Relaxed structures from a DFT study of N on O's site in amorphous Ga-Zn oxide (Ga:Zn = 1:1)

They can include metastable forms and reference structures, such as a clean host or a free molecule. Learned potentials proposed many of the starting structures, and made any amorphous part.

A periodic cell (Ga36NO89Zn36, charge +1), relaxed in r2SCAN:
162
Lattice="12.65 0 0 0 12.65 0 0 0 12.65" pbc="T T T"
O 7.101 9.953 0.045
O 7.891 7.111 0.193
O 5.465 0.545 0.319
O 10.097 9.204 0.339
Zn 10.541 0.098 0.445
N 4.059 10.58 0.543
Ga 3.748 12.431 0.516
O 11.11 6.516 0.707
Ga 9.25 3.194 0.803
Ga 3.773 4.368 0.782
Ga 6.597 8.279 0.788
Ga 5.985 2.204 0.948
O 2.507 3.029 1.012
Zn 2.64 9.298 1.01
O 0.955 10.489 0.978
Zn 6.79 11.795 0.974
O 10.539 1.89 1.143
Zn 9.529 7.504 1.153
Zn 11.694 9.753 1.192
O 1.003 6.037 1.418
O 7.729 2.353 1.486
O 5.104 10.696 1.618
O 11.386 11.679 1.879
O 9.729 4.533 1.987
Ga 11.916 5.51 2.036
O 3.941 5.626 2.096
O 3.272 0.291 2.234
O 0.608 1.099 2.155
Ga 0.553 11.894 2.269
Ga 2.332 1.851 2.423
Ga 11.729 2.198 2.47
O 5.066 2.494 2.549
O 12.526 3.84 2.572
Ga 2.32 6.417 2.599
O 6.205 8.168 2.561
O 2.441 8.265 2.648
O 6.832 12.455 2.863
Zn 5.465 6.453 3.035
O 9.123 7.201 3.061
O 11.742 9.124 3.067
Zn 5.015 0.477 3.156
Zn 8.166 1.44 3.178
O 6.769 5.025 3.171
Ga 8.618 5.329 3.207
Zn 5.087 9.852 3.328
O 8.911 10.056 3.517
Zn 10.541 11.004 3.479
O 11.709 6.314 3.734
Zn 0.973 9.243 3.709
Ga 5.991 3.479 3.847
Ga 10.696 7.86 3.92
Zn 7.724 8.563 3.928
O 1.009 11.222 3.918
O 9.3 0.122 3.991
O 10.971 2.221 4.145
O 2.251 2.428 4.149
Zn 0.957 3.835 4.227
O 1.971 5.57 4.208
Ga 7.85 11.462 4.165
O 3.633 10.133 4.514
O 7.163 2.327 4.613
O 6.536 10.11 4.569
O 4.572 6.868 4.815
Zn 10.821 4.024 4.91
O 9.113 4.741 4.86
Zn 3.281 8.338 4.85
O 4.5 0.686 5.068
O 4.663 3.73 5.162
Zn 0.412 6.395 5.215
O 11.234 11.571 5.237
Ga 10.643 0.787 5.271
O 1.404 8.176 5.313
Ga 3.587 2.248 5.412
Zn 3.509 5.284 5.364
O 7.415 7.319 5.365
Ga 0.439 11.78 5.616
O 12.506 4.382 5.71
O 10.609 8.394 5.697
Zn 3.631 11.591 5.724
Zn 6.35 1.028 5.817
O 12.558 0.949 6.03
O 7.481 12.11 5.999
Zn 8.38 5.903 6.186
Ga 5.856 6.988 6.182
Zn 6.423 10.371 6.452
Zn 10.829 10.169 6.573
O 1.999 12.203 6.679
O 9.69 1.254 6.801
O 2.68 2.42 7.069
Zn 0.915 8.515 7.147
O 4.868 11.217 7.135
Ga 1.248 1.22 7.241
O 3.097 5.489 7.226
O 6.532 5.475 7.2
O 12.525 6.783 7.187
O 0.193 10.395 7.156
Ga 10.79 7.395 7.269
Zn 6.95 3.614 7.411
O 4.995 8.003 7.414
Ga 8.679 12.463 7.381
O 6.128 1.952 7.492
O 9.744 5.96 7.453
Zn 12.622 4.821 7.56
O 9.564 10.934 7.737
O 7.238 9.415 7.858
Ga 2.988 3.946 8.241
Zn 3.399 7.124 8.212
Zn 10.047 2.35 8.373
Ga 1.127 11.27 8.544
O 10.46 8.644 8.566
O 8.47 3.551 8.749
O 1.961 8.268 8.746
O 11.319 3.865 8.845
O 1.277 4.075 8.823
Ga 8.789 9.498 8.799
O 0.648 0.473 8.906
Ga 4.493 11.185 8.862
O 7.828 0.089 9.006
Ga 6.028 8.478 8.972
Ga 6.313 1.091 9.101
Zn 9.772 5.071 9.115
Zn 5.799 5.542 9.053
O 4.556 4.06 9.193
O 2.74 11.384 9.376
O 4.94 0.109 9.725
O 10.371 1.026 9.713
O 4.719 7.024 9.757
O 7.61 8.089 9.927
O 5.173 9.832 9.877
Ga 0.018 3.846 10.141
O 0.466 10.333 10.141
Zn 3.059 0.489 10.185
Zn 11.226 9.569 10.181
Ga 12.043 0.856 10.331
Ga 1.224 8.58 10.374
O 9.418 10.36 10.409
O 6.42 2.358 10.478
Ga 7.827 3.566 10.53
O 7.031 5.251 10.53
Zn 9.099 12.461 10.466
O 3.1 2.344 10.623
O 9.788 6.245 10.644
Ga 4.726 3.123 10.779
Ga 8.038 6.715 11.044
O 12.198 8.081 11.007
O 0.143 2.342 11.14
O 0.033 5.324 11.203
Ga 3.997 7.018 11.443
Ga 11.342 6.542 11.545
O 9.161 3.437 11.684
O 2.345 7.985 11.746
Zn 5.102 9.901 11.725
O 11.831 12.283 11.67
O 3.277 5.382 11.927
Zn 0.875 11.413 11.859
O 2.291 0.147 12.059
Zn 1.804 2.147 12.085
Zn 1.465 6.067 12.237
Ga 8.857 10.255 12.191
O 8.772 12.109 12.442
O 5.09 8.001 12.465
O 5.194 3.544 12.557

A periodic cell (Ga36NO89Zn36, charge +1), relaxed in HSE06:
162
Lattice="12.65 0 0 0 12.65 0 0 0 12.65" pbc="T T T"
O 7.106 9.952 0.047
O 7.89 7.12 0.176
O 5.467 0.545 0.328
O 10.096 9.202 0.34
Zn 10.547 0.106 0.442
Ga 3.755 12.43 0.526
N 4.075 10.585 0.562
O 11.117 6.503 0.698
Ga 9.241 3.19 0.807
Ga 3.775 4.367 0.784
Ga 6.598 8.278 0.781
Ga 5.988 2.205 0.946
O 2.509 3.028 1.015
Zn 2.638 9.325 1.036
O 0.951 10.504 0.987
Zn 6.787 11.794 0.981
O 10.541 1.898 1.143
Zn 9.531 7.487 1.141
Zn 11.681 9.762 1.209
O 1.019 6.03 1.414
O 7.728 2.337 1.484
O 5.105 10.686 1.609
O 11.38 11.684 1.887
O 9.696 4.537 1.976
Ga 11.939 5.529 2.033
O 3.942 5.625 2.095
O 3.28 0.304 2.233
O 0.605 1.099 2.159
Ga 0.54 11.896 2.278
Ga 2.325 1.85 2.421
Ga 11.729 2.202 2.465
O 5.078 2.501 2.545
O 12.504 3.85 2.579
Ga 2.326 6.417 2.596
O 6.216 8.164 2.552
O 2.432 8.262 2.649
O 6.83 12.447 2.873
Zn 5.466 6.456 3.038
O 9.129 7.202 3.057
O 11.736 9.13 3.073
Zn 5.019 0.503 3.162
Zn 8.15 1.434 3.19
O 6.767 5.027 3.187
Ga 8.614 5.333 3.208
Zn 5.106 9.857 3.329
O 8.911 10.061 3.538
Zn 10.532 11.017 3.489
O 11.72 6.338 3.718
Zn 0.966 9.245 3.715
Ga 5.985 3.483 3.851
Ga 10.692 7.867 3.917
Zn 7.723 8.562 3.933
O 0.998 11.227 3.922
O 9.294 0.122 4.008
O 10.979 2.206 4.141
O 2.247 2.435 4.14
Zn 0.96 3.848 4.22
O 1.975 5.577 4.204
Ga 7.848 11.462 4.176
O 3.642 10.131 4.501
O 7.149 2.33 4.616
O 6.543 10.11 4.578
O 4.579 6.873 4.823
Zn 3.278 8.341 4.845
Zn 10.824 4.009 4.888
O 9.124 4.751 4.853
O 4.493 0.695 5.071
O 4.648 3.725 5.15
Zn 0.41 6.401 5.209
O 11.236 11.577 5.245
Ga 10.644 0.786 5.277
O 1.406 8.18 5.315
Ga 3.573 2.249 5.407
Zn 3.512 5.292 5.365
O 7.416 7.324 5.378
Ga 0.436 11.789 5.618
O 12.501 4.393 5.698
O 10.609 8.395 5.691
Zn 3.626 11.588 5.716
Zn 6.339 1.034 5.826
O 12.557 0.952 6.035
O 7.475 12.117 6.005
Zn 8.381 5.898 6.183
Ga 5.862 6.975 6.188
Zn 6.418 10.378 6.458
Zn 10.831 10.174 6.579
O 1.994 12.207 6.662
O 9.693 1.25 6.805
O 2.669 2.422 7.064
Zn 0.907 8.516 7.144
O 4.844 11.186 7.133
Ga 1.25 1.209 7.239
O 3.11 5.491 7.227
O 6.532 5.457 7.195
O 12.511 6.789 7.18
O 0.196 10.402 7.163
Ga 10.781 7.4 7.26
Zn 6.963 3.6 7.423
O 5.018 7.982 7.429
Ga 8.676 12.466 7.379
O 6.127 1.945 7.507
Zn 12.618 4.824 7.55
O 9.729 5.981 7.463
O 9.557 10.94 7.733
O 7.227 9.449 7.887
Ga 2.987 3.95 8.231
Zn 3.406 7.127 8.222
Zn 10.049 2.341 8.385
O 10.454 8.656 8.546
Ga 1.113 11.27 8.556
O 1.955 8.263 8.738
O 8.474 3.544 8.758
O 11.326 3.867 8.84
O 1.281 4.094 8.816
Ga 8.789 9.508 8.796
O 0.633 0.466 8.893
Ga 4.481 11.169 8.857
O 7.838 0.101 9.006
Ga 6.029 8.484 8.98
Ga 6.316 1.082 9.108
Zn 9.775 5.066 9.107
Zn 5.792 5.541 9.052
O 4.545 4.062 9.196
O 2.732 11.397 9.359
O 4.957 0.08 9.72
O 10.382 1.023 9.721
O 4.719 7.019 9.766
O 7.609 8.075 9.915
O 5.141 9.816 9.88
Ga 0.028 3.851 10.128
O 0.47 10.322 10.149
Zn 3.092 0.479 10.198
Zn 11.226 9.547 10.17
Ga 12.052 0.862 10.33
Ga 1.222 8.569 10.363
O 9.418 10.346 10.41
O 6.413 2.361 10.471
Ga 7.821 3.562 10.531
O 7.036 5.246 10.522
Zn 9.108 12.451 10.46
O 3.116 2.334 10.624
O 9.787 6.232 10.647
Ga 4.726 3.131 10.777
Ga 8.039 6.708 11.034
O 12.198 8.056 10.979
O 0.163 2.347 11.117
O 0.036 5.314 11.203
Ga 3.996 7.019 11.446
Ga 11.344 6.526 11.537
O 9.139 3.425 11.693
O 2.34 7.971 11.726
Zn 5.107 9.895 11.731
O 11.85 12.302 11.674
O 3.287 5.385 11.938
Zn 0.881 11.418 11.864
O 2.311 0.142 12.06
Zn 1.817 2.144 12.077
Zn 1.471 6.067 12.229
Ga 8.859 10.25 12.191
O 8.787 12.098 12.435
O 5.088 8 12.467
O 5.19 3.538 12.558

A periodic cell (Ga36NO89Zn36, net moment 1 μB), relaxed in r2SCAN:
162
Lattice="12.65 0 0 0 12.65 0 0 0 12.65" pbc="T T T"
O 5.388 3.465 0.134
O 7.908 7.196 0.081
O 7.191 10.034 0.171
Zn 10.648 0.169 0.416
O 10.183 9.243 0.362
O 5.605 0.497 0.474
Ga 6.546 8.346 0.6
O 11.196 6.598 0.683
Ga 3.936 12.303 0.744
Ga 9.236 3.174 0.809
Ga 3.93 4.258 0.94
Zn 7.049 11.881 0.932
O 10.667 2 1.044
O 4.327 10.519 1.045
O 2.578 2.989 1.122
Zn 9.553 7.513 1.072
Ga 6.152 2.141 1.151
Zn 2.538 9.472 1.169
O 1.13 5.862 1.315
Zn 11.679 9.908 1.27
O 0.887 10.642 1.263
O 7.885 2.253 1.756
O 9.635 4.619 1.87
Ga 12.018 5.609 1.996
O 11.28 11.857 2.019
O 3.983 5.662 2.094
O 0.592 1.194 2.299
O 3.353 0.307 2.376
O 6.154 8.316 2.398
Ga 0.444 12.003 2.435
Ga 2.359 1.821 2.523
Ga 11.685 2.25 2.503
Ga 2.34 6.43 2.539
O 2.382 8.268 2.669
O 5.252 2.475 2.766
O 12.342 3.939 2.8
O 6.485 11.979 2.864
Zn 5.482 6.597 2.972
O 9.119 7.279 2.99
Zn 5.221 10.18 3.017
Ga 8.61 5.421 3.143
O 11.673 9.259 3.135
O 6.756 5.137 3.199
Zn 5.074 0.556 3.357
Zn 10.393 11.087 3.528
O 8.823 10.093 3.609
Zn 8.484 1.897 3.661
O 11.812 6.479 3.663
Zn 0.889 9.307 3.758
Ga 10.66 7.926 3.905
Zn 7.656 8.561 3.881
Ga 6.041 3.618 4.022
O 0.981 11.293 4.039
O 9.074 0.143 4.131
O 10.654 2.223 4.081
O 2.26 2.48 4.21
O 1.988 5.644 4.183
O 3.691 10.293 4.229
Zn 1.036 3.916 4.271
Ga 7.695 11.442 4.277
Zn 3.357 8.489 4.621
O 6.431 9.974 4.624
Zn 10.944 4.129 4.755
O 9.254 4.886 4.753
O 4.612 6.964 4.766
O 7.307 2.734 4.989
O 4.37 0.729 5.167
O 4.608 3.839 5.2
Zn 0.455 6.506 5.211
O 1.504 8.272 5.303
O 11.135 11.633 5.277
Ga 10.568 0.808 5.353
Zn 3.506 5.44 5.381
O 7.505 7.351 5.391
Ga 3.578 2.351 5.497
Zn 3.411 11.558 5.584
O 12.542 4.459 5.721
O 10.6 8.408 5.693
Ga 0.335 11.833 5.684
O 12.481 1.052 5.998
Ga 5.914 6.952 6.135
O 7.325 12.04 6.088
Zn 8.416 5.844 6.18
Zn 5.725 0.359 6.514
Zn 6.206 10.06 6.472
Zn 10.783 10.175 6.61
O 1.943 12.291 6.647
O 9.594 1.27 6.854
Zn 7.201 3.258 6.916
O 6.576 5.335 6.997
O 2.61 2.53 7.104
Zn 0.973 8.595 7.132
O 0.151 10.456 7.105
O 4.754 11.286 7.081
Ga 1.196 1.291 7.232
O 3.136 5.622 7.246
O 12.559 6.856 7.174
Ga 10.796 7.401 7.254
O 5.151 8.115 7.331
O 9.812 5.917 7.439
Ga 8.559 12.46 7.394
O 5.998 1.898 7.591
Zn 12.602 4.874 7.587
O 9.537 10.991 7.769
O 7.095 9.765 8.115
Zn 3.472 7.294 8.205
Ga 2.977 4.077 8.258
Zn 10.048 2.246 8.489
O 10.403 8.674 8.505
Ga 1.096 11.308 8.541
O 8.462 3.482 8.678
O 2.111 8.561 8.65
O 0.555 0.5 8.823
O 11.351 3.781 8.848
Zn 5.93 5.36 8.821
Ga 8.76 9.562 8.833
O 1.281 4.217 8.883
Ga 4.465 11.125 8.874
O 7.877 0.255 9.066
Zn 9.796 4.992 9.088
Ga 6.044 8.494 9.064
Ga 6.295 1.166 9.247
O 4.5 4.121 9.255
O 2.731 11.547 9.321
O 4.942 6.925 9.592
O 7.714 8.081 9.841
O 5.069 12.615 9.793
O 10.464 0.996 9.868
O 4.979 9.733 9.933
O 0.365 10.392 10.004
Zn 11.282 9.507 10.098
Ga 0.035 3.74 10.156
Zn 3.262 0.456 10.351
Ga 12.16 0.749 10.4
O 7.082 5.266 10.435
Ga 1.421 8.646 10.399
O 9.459 10.368 10.442
O 6.324 2.458 10.549
Ga 7.8 3.554 10.463
Zn 9.127 12.44 10.472
O 9.875 6.175 10.636
O 3.207 2.288 10.791
O 12.311 8.015 10.842
Ga 4.668 3.348 10.953
Ga 8.126 6.699 10.96
O 2.382 7.123 11.049
O 0.306 2.245 11.144
Ga 4.16 6.698 11.247
O 12.607 5.092 11.364
Ga 11.469 6.534 11.506
O 9.043 3.285 11.691
Zn 4.281 9.645 11.717
N 2.341 9.557 11.844
O 12.079 12.263 11.827
O 3.608 4.998 11.87
Zn 1.06 11.191 11.902
Zn 1.617 5.715 12.095
Zn 1.908 2.007 12.192
Ga 8.918 10.259 12.223
O 2.529 12.638 12.218
O 5.019 7.894 12.338
O 8.856 12.134 12.488

A periodic cell (Ga36NO89Zn36, net moment 1 μB), relaxed in HSE06:
162
Lattice="12.65 0 0 0 12.65 0 0 0 12.65" pbc="T T T"
O 5.376 3.457 0.131
O 7.912 7.198 0.074
O 7.197 10.027 0.175
Zn 10.644 0.172 0.42
O 10.182 9.238 0.361
O 5.608 0.499 0.481
Ga 6.555 8.341 0.605
O 11.196 6.572 0.676
Ga 3.939 12.313 0.742
Ga 9.226 3.172 0.816
Ga 3.925 4.258 0.933
Zn 7.048 11.876 0.931
O 4.327 10.532 1.033
O 10.657 2.002 1.055
Ga 6.151 2.144 1.148
O 2.576 2.988 1.118
Zn 9.559 7.5 1.068
Zn 2.547 9.503 1.182
O 1.139 5.864 1.317
Zn 11.668 9.907 1.286
O 0.883 10.648 1.263
O 7.878 2.244 1.755
O 9.601 4.617 1.871
Ga 12.037 5.62 1.996
O 11.277 11.851 2.022
O 3.98 5.66 2.085
O 0.585 1.19 2.304
O 3.354 0.32 2.366
O 6.16 8.312 2.398
Ga 0.434 12 2.438
Ga 2.349 1.822 2.516
Ga 11.683 2.252 2.503
Ga 2.347 6.434 2.538
O 2.377 8.267 2.666
O 5.261 2.477 2.762
O 12.33 3.944 2.793
O 6.483 11.977 2.87
Zn 5.479 6.594 2.976
O 9.129 7.278 2.99
Zn 5.235 10.179 3.032
Ga 8.604 5.426 3.15
O 11.668 9.258 3.141
O 6.754 5.137 3.207
Zn 5.07 0.564 3.35
Zn 10.392 11.093 3.542
O 8.821 10.102 3.608
Zn 8.479 1.889 3.664
O 11.822 6.492 3.653
Zn 0.884 9.306 3.76
Ga 10.661 7.925 3.907
Zn 7.662 8.567 3.884
Ga 6.038 3.618 4.019
O 0.968 11.293 4.039
O 9.077 0.143 4.144
O 10.667 2.212 4.085
O 2.259 2.489 4.196
O 1.994 5.648 4.178
O 3.702 10.287 4.233
Zn 1.033 3.928 4.258
Ga 7.696 11.443 4.279
Zn 3.346 8.485 4.618
O 6.444 9.98 4.635
Zn 10.94 4.12 4.743
O 9.259 4.899 4.753
O 4.613 6.963 4.773
O 7.306 2.745 4.984
O 4.373 0.735 5.164
O 4.603 3.829 5.191
Zn 0.456 6.507 5.207
O 1.5 8.273 5.306
O 11.14 11.635 5.286
Ga 10.575 0.806 5.361
Zn 3.511 5.437 5.38
O 7.494 7.348 5.385
Ga 3.567 2.348 5.485
Zn 3.424 11.56 5.585
O 12.538 4.465 5.709
O 10.598 8.409 5.691
Ga 0.338 11.834 5.687
O 12.485 1.046 6.007
Ga 5.914 6.951 6.138
O 7.328 12.047 6.09
Zn 8.414 5.852 6.176
Zn 5.723 0.362 6.513
Zn 6.221 10.077 6.483
Zn 10.787 10.181 6.622
O 1.945 12.29 6.633
O 9.604 1.258 6.859
Zn 7.17 3.264 6.914
O 6.571 5.335 7
O 2.607 2.522 7.094
Zn 0.965 8.59 7.135
O 0.159 10.461 7.112
O 4.76 11.289 7.085
Ga 1.203 1.276 7.232
O 3.14 5.614 7.246
O 12.545 6.856 7.168
Ga 10.789 7.406 7.249
O 5.16 8.1 7.343
Ga 8.561 12.46 7.396
O 9.79 5.944 7.45
O 6.002 1.89 7.6
Zn 12.598 4.873 7.575
O 9.527 10.989 7.771
O 7.104 9.751 8.118
Ga 2.976 4.071 8.249
Zn 3.479 7.287 8.214
Zn 10.041 2.248 8.494
O 10.406 8.684 8.494
Ga 1.089 11.305 8.554
O 8.461 3.482 8.692
O 2.1 8.539 8.653
O 0.555 0.494 8.822
O 11.351 3.789 8.841
Zn 5.922 5.364 8.83
Ga 8.763 9.559 8.838
O 1.28 4.205 8.864
Ga 4.464 11.126 8.873
O 7.876 0.253 9.066
Zn 9.791 4.993 9.081
Ga 6.047 8.494 9.067
Ga 6.3 1.164 9.254
O 4.491 4.12 9.253
O 2.732 11.55 9.304
O 4.942 6.928 9.606
O 7.714 8.078 9.841
O 5.074 12.611 9.787
O 10.465 0.993 9.864
O 4.982 9.736 9.926
O 0.368 10.386 10.011
Ga 0.037 3.747 10.14
Zn 11.286 9.494 10.095
Zn 3.276 0.448 10.356
Ga 12.157 0.759 10.395
O 7.091 5.267 10.431
Ga 1.421 8.643 10.398
O 9.458 10.357 10.445
O 6.317 2.465 10.542
Ga 7.795 3.555 10.468
Zn 9.133 12.427 10.464
O 9.875 6.175 10.636
O 3.213 2.285 10.786
O 12.315 8.007 10.848
Ga 4.663 3.35 10.948
Ga 8.128 6.699 10.958
O 0.309 2.254 11.124
O 2.389 7.138 11.073
O 12.617 5.099 11.342
Ga 4.159 6.705 11.256
Ga 11.469 6.525 11.5
O 9.02 3.28 11.705
Zn 4.305 9.64 11.721
N 2.356 9.547 11.839
O 12.073 12.28 11.821
O 3.615 5.001 11.87
Zn 1.049 11.206 11.913
Zn 1.617 5.721 12.092
Zn 1.911 2.01 12.179
Ga 8.92 10.253 12.225
O 2.539 12.64 12.214
O 5.032 7.889 12.342
O 8.86 12.122 12.484

A periodic cell (Ga36NO89Zn36, charge -1), relaxed in r2SCAN:
162
Lattice="12.65 0 0 0 12.65 0 0 0 12.65" pbc="T T T"
O 5.406 3.448 0.145
O 7.895 7.221 0.064
O 7.203 10.039 0.179
Zn 10.681 0.158 0.415
O 10.193 9.251 0.392
O 5.61 0.482 0.491
Ga 6.506 8.364 0.572
O 11.181 6.587 0.683
Ga 9.235 3.16 0.807
Ga 3.936 12.275 0.785
Ga 3.957 4.26 0.948
Zn 7.048 11.869 0.947
O 10.675 1.999 1.039
O 2.587 3.016 1.143
Zn 9.541 7.519 1.067
Zn 2.503 9.356 1.092
O 4.332 10.504 1.115
Ga 6.153 2.12 1.165
O 1.15 5.888 1.282
Zn 11.709 9.916 1.27
O 0.898 10.597 1.384
O 7.89 2.237 1.758
O 9.608 4.612 1.861
Ga 12.046 5.622 1.981
O 11.287 11.883 2.043
O 3.995 5.653 2.11
O 0.603 1.206 2.31
O 3.368 0.315 2.416
O 6.157 8.306 2.38
Ga 2.373 1.828 2.527
Ga 11.691 2.253 2.5
Ga 2.352 6.423 2.537
Ga 0.455 12.014 2.46
O 2.409 8.252 2.684
O 5.263 2.482 2.781
O 12.349 3.949 2.784
O 6.511 12.02 2.879
Zn 5.484 6.604 2.974
O 9.12 7.282 2.986
Zn 5.173 10.187 3.007
Ga 8.607 5.426 3.138
O 6.755 5.14 3.209
O 11.667 9.272 3.152
Zn 5.085 0.563 3.382
Zn 10.408 11.073 3.535
O 11.82 6.483 3.649
O 8.822 10.102 3.624
Zn 8.477 1.894 3.656
Zn 0.917 9.348 3.725
Ga 10.664 7.927 3.902
Zn 7.643 8.572 3.86
Ga 6.042 3.627 4.039
O 9.075 0.156 4.148
O 10.661 2.233 4.081
O 0.991 11.326 4.074
O 2.263 2.488 4.217
O 1.986 5.637 4.18
Zn 1.03 3.915 4.272
O 3.683 10.285 4.275
Ga 7.694 11.449 4.283
Zn 3.343 8.477 4.633
O 6.412 9.985 4.6
O 9.26 4.904 4.749
Zn 10.943 4.134 4.753
O 4.606 6.955 4.766
O 7.319 2.746 4.997
O 4.373 0.74 5.187
O 4.607 3.845 5.214
Zn 0.457 6.521 5.204
O 1.482 8.28 5.294
O 11.126 11.644 5.287
Ga 10.561 0.816 5.357
Zn 3.495 5.442 5.396
O 7.494 7.361 5.377
Ga 3.573 2.357 5.51
Zn 3.39 11.573 5.595
O 12.538 4.468 5.719
O 10.59 8.399 5.692
Ga 0.326 11.852 5.702
O 12.47 1.071 6.014
Ga 5.907 6.955 6.132
O 7.324 12.038 6.093
Zn 8.416 5.863 6.172
Zn 5.723 0.351 6.53
Zn 6.164 10.036 6.453
Zn 10.794 10.171 6.615
O 1.94 12.316 6.653
O 9.591 1.272 6.869
Zn 7.234 3.242 6.927
O 6.586 5.342 6.988
O 2.607 2.543 7.113
Zn 0.989 8.606 7.137
O 0.152 10.461 7.077
O 4.751 11.292 7.084
O 12.566 6.855 7.177
Ga 10.8 7.39 7.246
Ga 1.192 1.301 7.251
O 3.123 5.632 7.259
O 5.139 8.132 7.307
O 9.819 5.9 7.428
Ga 8.56 12.452 7.397
O 6.016 1.894 7.598
Zn 12.603 4.875 7.589
O 9.546 10.99 7.777
O 7.103 9.756 8.082
Zn 3.442 7.303 8.242
Ga 2.972 4.087 8.277
Zn 10.062 2.221 8.518
O 10.386 8.654 8.492
Ga 1.084 11.296 8.548
O 2.127 8.626 8.649
O 8.469 3.47 8.681
O 0.535 0.5 8.82
Zn 5.942 5.364 8.809
Ga 8.757 9.555 8.828
O 11.347 3.772 8.855
O 1.267 4.197 8.882
Ga 4.44 11.14 8.875
Ga 6.042 8.505 9.042
O 7.887 0.253 9.075
Zn 9.796 4.987 9.084
Ga 6.3 1.162 9.257
O 4.509 4.136 9.251
O 2.721 11.602 9.307
O 4.976 6.933 9.566
O 7.713 8.081 9.821
O 5.072 12.617 9.804
O 10.486 0.979 9.905
O 4.983 9.744 9.912
O 0.311 10.371 9.932
Zn 11.291 9.469 10.074
Ga 0.029 3.725 10.166
Zn 3.275 0.461 10.402
Ga 12.191 0.716 10.424
O 7.089 5.264 10.428
O 9.454 10.346 10.446
O 6.321 2.465 10.548
Ga 7.801 3.553 10.464
Ga 1.458 8.635 10.454
Zn 9.141 12.416 10.474
O 9.868 6.165 10.636
O 3.201 2.323 10.764
O 2.379 6.967 10.805
O 12.316 7.98 10.835
Ga 4.669 3.366 10.957
Ga 8.121 6.707 10.951
O 0.316 2.235 11.153
Ga 4.149 6.697 11.204
O 12.591 5.059 11.393
Ga 11.468 6.517 11.506
Zn 4.162 9.647 11.647
O 9.043 3.269 11.688
N 2.272 9.612 11.848
O 3.654 4.996 11.883
Zn 1.145 11.186 11.932
O 12.15 12.25 11.866
Zn 1.626 5.736 12.047
Zn 1.928 2.036 12.204
Ga 8.931 10.255 12.233
O 2.567 0.09 12.28
O 4.987 7.906 12.3
O 8.882 12.129 12.492
